Relaxed structures: Bi(0001) on Ta-ended TaN(10−11) (tungsten carbide structure)

The metal film is strained to fit the substrate, and the learned potential PET-MAD placed it. DFT then relaxed the substrate's upper half and the film's two nearest planes, with the rest of the film rigid.

The substrate's slab alone (45 N and 45 Ta atoms), relaxed in r2SCAN+rVV10:
90
Lattice="-3.1341 -8.2117 0 11.2803 -2.7372 0 0 0 31.438" pbc="T T F"
N 1.934 -8.581 5.5
N 6.042 -8.582 5.5
N -1.129 -5.844 5.5
N 2.979 -5.844 5.5
N 7.087 -5.844 5.5
N -0.085 -3.107 5.5
N 4.024 -3.107 5.5
N 8.132 -3.107 5.5
N 0.96 -0.37 5.5
Ta 4.171 -9.435 5.764
Ta 8.279 -9.435 5.764
Ta 1.107 -6.698 5.764
Ta 5.215 -6.698 5.764
Ta 9.324 -6.698 5.764
Ta 2.152 -3.96 5.764
Ta 6.26 -3.96 5.764
Ta 10.368 -3.961 5.764
Ta 3.196 -1.223 5.764
N 7.203 -10.591 7.324
N 0.032 -7.854 7.324
N 4.14 -7.854 7.324
N 8.248 -7.854 7.324
N 1.076 -5.117 7.324
N 5.185 -5.117 7.324
N 9.293 -5.117 7.324
N 2.121 -2.38 7.324
N 6.229 -2.38 7.324
Ta 2.079 -8.635 7.636
Ta 6.188 -8.635 7.636
Ta -0.984 -5.898 7.636
Ta 3.124 -5.898 7.636
Ta 7.232 -5.898 7.636
Ta 0.06 -3.16 7.636
Ta 4.169 -3.16 7.636
Ta 8.277 -3.16 7.636
Ta 1.105 -0.423 7.636
N 5.188 -9.82 9.235
N -1.984 -7.083 9.235
N 2.125 -7.083 9.235
N 6.233 -7.083 9.235
N -0.939 -4.346 9.235
N 3.169 -4.346 9.235
N 7.278 -4.346 9.235
N 0.106 -1.608 9.235
N 4.214 -1.608 9.235
Ta 7.242 -10.604 9.552
Ta 0.07 -7.867 9.552
Ta 4.179 -7.867 9.552
Ta 8.287 -7.867 9.552
Ta 1.115 -5.13 9.552
Ta 5.224 -5.13 9.552
Ta 9.332 -5.13 9.552
Ta 2.16 -2.392 9.552
Ta 6.268 -2.392 9.552
N 3.185 -9.055 11.167
N 7.293 -9.055 11.167
N 0.121 -6.318 11.167
N 4.23 -6.318 11.167
N 8.338 -6.318 11.167
N 1.166 -3.58 11.167
N 5.274 -3.58 11.167
N 9.383 -3.58 11.167
N 2.211 -0.843 11.167
Ta 5.229 -9.835 11.458
Ta -1.943 -7.097 11.458
Ta 2.165 -7.097 11.458
Ta 6.273 -7.097 11.458
Ta -0.899 -4.36 11.458
Ta 3.21 -4.36 11.458
Ta 7.318 -4.36 11.458
Ta 0.146 -1.623 11.458
Ta 4.254 -1.623 11.458
N 1.206 -8.299 12.994
N 5.314 -8.299 12.994
N -1.858 -5.562 12.994
N 2.251 -5.562 12.994
N 6.359 -5.562 12.994
N -0.813 -2.825 12.994
N 3.295 -2.825 12.994
N 7.404 -2.825 12.994
N 0.232 -0.087 12.994
Ta 3.205 -9.062 13.331
Ta 7.313 -9.062 13.331
Ta 0.141 -6.325 13.331
Ta 4.25 -6.325 13.331
Ta 8.358 -6.325 13.331
Ta 1.186 -3.588 13.331
Ta 5.294 -3.588 13.331
Ta 9.403 -3.588 13.331
Ta 2.231 -0.85 13.331

The strained film alone (36 Bi atoms), relaxed in r2SCAN+rVV10:
36
Lattice="-3.1341 -8.2117 0 11.2803 -2.7372 0 0 0 31.438" pbc="T T F"
Bi 2.714 -8.789 15.299
Bi 6.997 -8.333 15.299
Bi -0.001 -5.14 15.299
Bi 4.281 -4.683 15.299
Bi 8.564 -4.227 15.299
Bi 1.566 -1.034 15.299
Bi 5.019 -9.895 16.956
Bi -1.979 -6.702 16.956
Bi 2.304 -6.246 16.956
Bi 6.586 -5.79 16.956
Bi -0.412 -2.596 16.956
Bi 3.871 -2.14 16.956
Bi 0.279 -7.936 19.564
Bi 4.562 -7.48 19.564
Bi 8.844 -7.024 19.564
Bi 1.846 -3.83 19.564
Bi 6.129 -3.374 19.564
Bi 10.411 -2.918 19.564
Bi 2.612 -9.001 21.177
Bi 6.894 -8.544 21.177
Bi -0.103 -5.351 21.177
Bi 4.179 -4.895 21.177
Bi 8.461 -4.438 21.177
Bi 1.463 -1.245 21.177
Bi 4.944 -10.065 23.575
Bi -2.053 -6.872 23.575
Bi 2.229 -6.415 23.575
Bi 6.512 -5.959 23.575
Bi -0.486 -2.766 23.575
Bi 3.796 -2.309 23.575
Bi 0.279 -7.936 25.188
Bi 4.562 -7.48 25.188
Bi 8.844 -7.024 25.188
Bi 1.846 -3.83 25.188
Bi 6.129 -3.374 25.188
Bi 10.411 -2.918 25.188
